Relaxed crystal structures

HgZn2BeTe4 (P-42m), relaxed in r2SCAN:
{"group": "P-42m", "cell": {"a": 6.136, "c": 6.066}, "sites": [["Be", "1a", 0, 0, 0], ["Hg", "1d", 0.5, 0.5, 0], ["Zn", "2f", 0.5, 0, 0.5], ["Te", "4n", 0.2288, 0.2288, 0.2486]]}

HgZn2BeTe4 (I-42m), relaxed in r2SCAN:
{"group": "I-42m", "cell": {"a": 6.135, "c": 12.053}, "sites": [["Be", "2a", 0, 0, 0], ["Hg", "2b", 0, 0, 0.5], ["Zn", "4d", 0, 0.5, 0.25], ["Te", "8i", 0.2241, 0.2241, 0.1249]]}

HgZn6BeTe8 (P-42m), relaxed in r2SCAN:
{"group": "P-42m", "cell": {"a": 6.128, "c": 12.147}, "sites": [["Be", "1a", 0, 0, 0], ["Hg", "1d", 0.5, 0.5, 0], ["Zn", "1c", 0, 0, 0.5], ["Zn", "1b", 0.5, 0.5, 0.5], ["Zn", "4m", 0, 0.5, 0.2488], ["Te", "4n", 0.2265, 0.2265, 0.1241], ["Te", "4n", 0.2524, 0.2524, 0.6255]]}

Hg3Zn2Be5Te10 (C222), relaxed in r2SCAN:
{"group": "C222", "cell": {"a": 6.033, "b": 29.575, "c": 6.069}, "sites": [["Hg", "2a", 0, 0, 0], ["Hg", "4h", 0, 0.3016, 0.5], ["Zn", "4g", 0, 0.3992, 0], ["Be", "2c", 0.5, 0, 0.5], ["Be", "4h", 0, 0.0983, 0.5], ["Be", "4g", 0, 0.199, 0], ["Te", "8l", 0.2664, 0.0518, 0.2847], ["Te", "8l", 0.7922, 0.147, 0.2402], ["Te", "4k", 0.25, 0.25, 0.2004]]}

AgZn2AlTe4 (I-42m), relaxed in r2SCAN:
{"group": "I-42m", "cell": {"a": 6.236, "c": 12.194}, "sites": [["Al", "2a", 0, 0, 0], ["Ag", "2b", 0, 0, 0.5], ["Zn", "4d", 0, 0.5, 0.25], ["Te", "8i", 0.2402, 0.2402, 0.1279]]}

ZnAlSbTe (R3m), relaxed in r2SCAN:
{"group": "R3m", "cell": {"a": 4.349, "c": 21.281}, "sites": [["Zn", "3a", 0, 0, 0], ["Sb", "3a", 0, 0, 0.1229], ["Al", "3a", 0, 0, 0.4968], ["Te", "3a", 0, 0, 0.6223]]}

ZnAlSbTe (P2221), relaxed in r2SCAN:
{"group": "P222_1", "cell": {"a": 6.096, "b": 6.195, "c": 6.164}, "sites": [["Al", "2a", 0.2378, 0, 0], ["Zn", "2b", 0.767, 0.5, 0], ["Sb", "2c", 0, 0.2543, 0.25], ["Te", "2d", 0.5, 0.7494, 0.25]]}

ZnAlSbTe (Pmn21), relaxed in r2SCAN:
{"group": "Pmn2_1", "cell": {"a": 4.349, "b": 8.695, "c": 6.141}, "sites": [["Al", "2a", 0, 0.1215, 0.001], ["Zn", "2a", 0, 0.6338, 1.0064], ["Sb", "2a", 0, 0.8726, 0.7491], ["Te", "2a", 0, 0.3784, 0.7607]]}

Hg3Zn2Be5Te10 (I-42d), relaxed in r2SCAN:
{"group": "I-42d", "cell": {"a": 6.052, "c": 59.126}, "sites": [["Hg", "4a", 0, 0, 0], ["Hg", "8c", 0, 0, 0.4009], ["Zn", "8c", 0, 0, 0.2001], ["Be", "4b", 0, 0, 0.5], ["Be", "8c", 0, 0, 0.0995], ["Be", "8c", 0, 0, 0.2995], ["Te", "8d", 0.201, 0.25, 0.125], ["Te", "16e", 0.2088, 0.2389, 0.9265], ["Te", "16e", 0.2118, 0.2369, 0.5259]]}

Hg3Zn2Be5Te10 (I-4), relaxed in r2SCAN:
{"group": "I-4", "cell": {"a": 13.528, "c": 11.826}, "sites": [["Hg", "2a", 0, 0, 0], ["Hg", "2d", 0, 0.5, 0.75], ["Hg", "8g", 0.1001, 0.2016, 0.2529], ["Zn", "8g", 0.3982, 0.7991, -0.0007], ["Be", "2b", 0, 0, 0.5], ["Be", "2c", 0, 0.5, 0.25], ["Be", "8g", 0.3026, 0.0993, -0.0004], ["Be", "8g", 0.2019, 0.8998, 0.2518], ["Te", "8g", 0.1718, 0.0403, 0.1268], ["Te", "8g", 0.5611, 0.8378, 0.118], ["Te", "8g", 0.9623, 0.6374, 0.1207], ["Te", "8g", 0.3636, 0.4369, 0.1201], ["Te", "8g", 0.7647, 0.2365, 0.1187]]}
